Relaxed point defects in Ca2BiI (R-3m)

Each is one defect in a periodic cell, named by the atoms that it adds and removes. Nearby atoms may have rearranged, and its site needn't be the most stable one. Unless it was free, the lattice is the bulk crystal's, which may come from another functional.

One interstitial H atom (Bi12Ca24HI12, charge +1), relaxed in r2SCAN+rVV10:
49
Lattice="-9.311 2.6878 -7.4804 -2.3277 -9.4074 -7.4804 -11.6387 1.3439 7.4804" pbc="T T T"
Bi -11.643 -6.715 -14.943
I -11.67 -4.02 -11.221
Ca -11.754 -6.697 -9.18
Ca -9.42 -2.604 -9.182
Ca -6.916 -6.749 -9.121
Ca -13.998 -2.667 -9.057
Bi -18.655 -5.407 -7.477
Bi -13.974 -5.357 -7.475
Bi -4.679 -5.383 -7.462
Bi -9.281 -5.307 -7.476
Bi -7.076 -1.455 -7.472
Bi -11.672 -1.328 -7.472
H -10.318 -6.933 -7.43
Ca -4.671 -8.074 -5.886
Ca -20.955 -4.017 -5.885
Ca -16.335 -4.033 -5.891
Ca -14.018 -0.004 -5.886
Ca -9.345 -0.003 -5.871
Ca -9.275 -8.136 -5.768
Ca -11.721 -3.974 -5.831
Ca -6.904 -4.056 -5.747
I -11.638 -6.708 -3.758
I -16.307 -6.721 -3.743
I -7.001 -6.721 -3.719
I -18.657 -2.691 -3.727
I -13.998 -2.681 -3.727
I -9.333 -2.683 -3.729
I -4.667 -2.679 -3.716
I -16.325 1.323 -3.714
I -11.678 1.344 -3.742
I -7.007 1.367 -3.707
Ca -13.965 -5.367 -1.577
Ca -9.348 -5.385 -1.578
Ca -16.318 -1.365 -1.581
Ca -11.652 -1.312 -1.582
Ca -7 -1.336 -1.591
Ca -2.333 -1.314 -1.574
Ca -18.656 2.643 -1.566
Ca -13.982 2.688 -1.572
Bi -11.647 -4 0.012
Bi -7.024 -4.025 0.001
Bi -13.998 0.003 0.007
Bi -4.685 0.015 0.008
Bi -9.303 0.07 0.012
Ca -13.988 -2.678 1.589
Ca -9.322 -2.663 1.6
Ca -16.362 1.304 1.58
Ca -11.681 1.368 1.6
I -11.659 -1.316 3.736
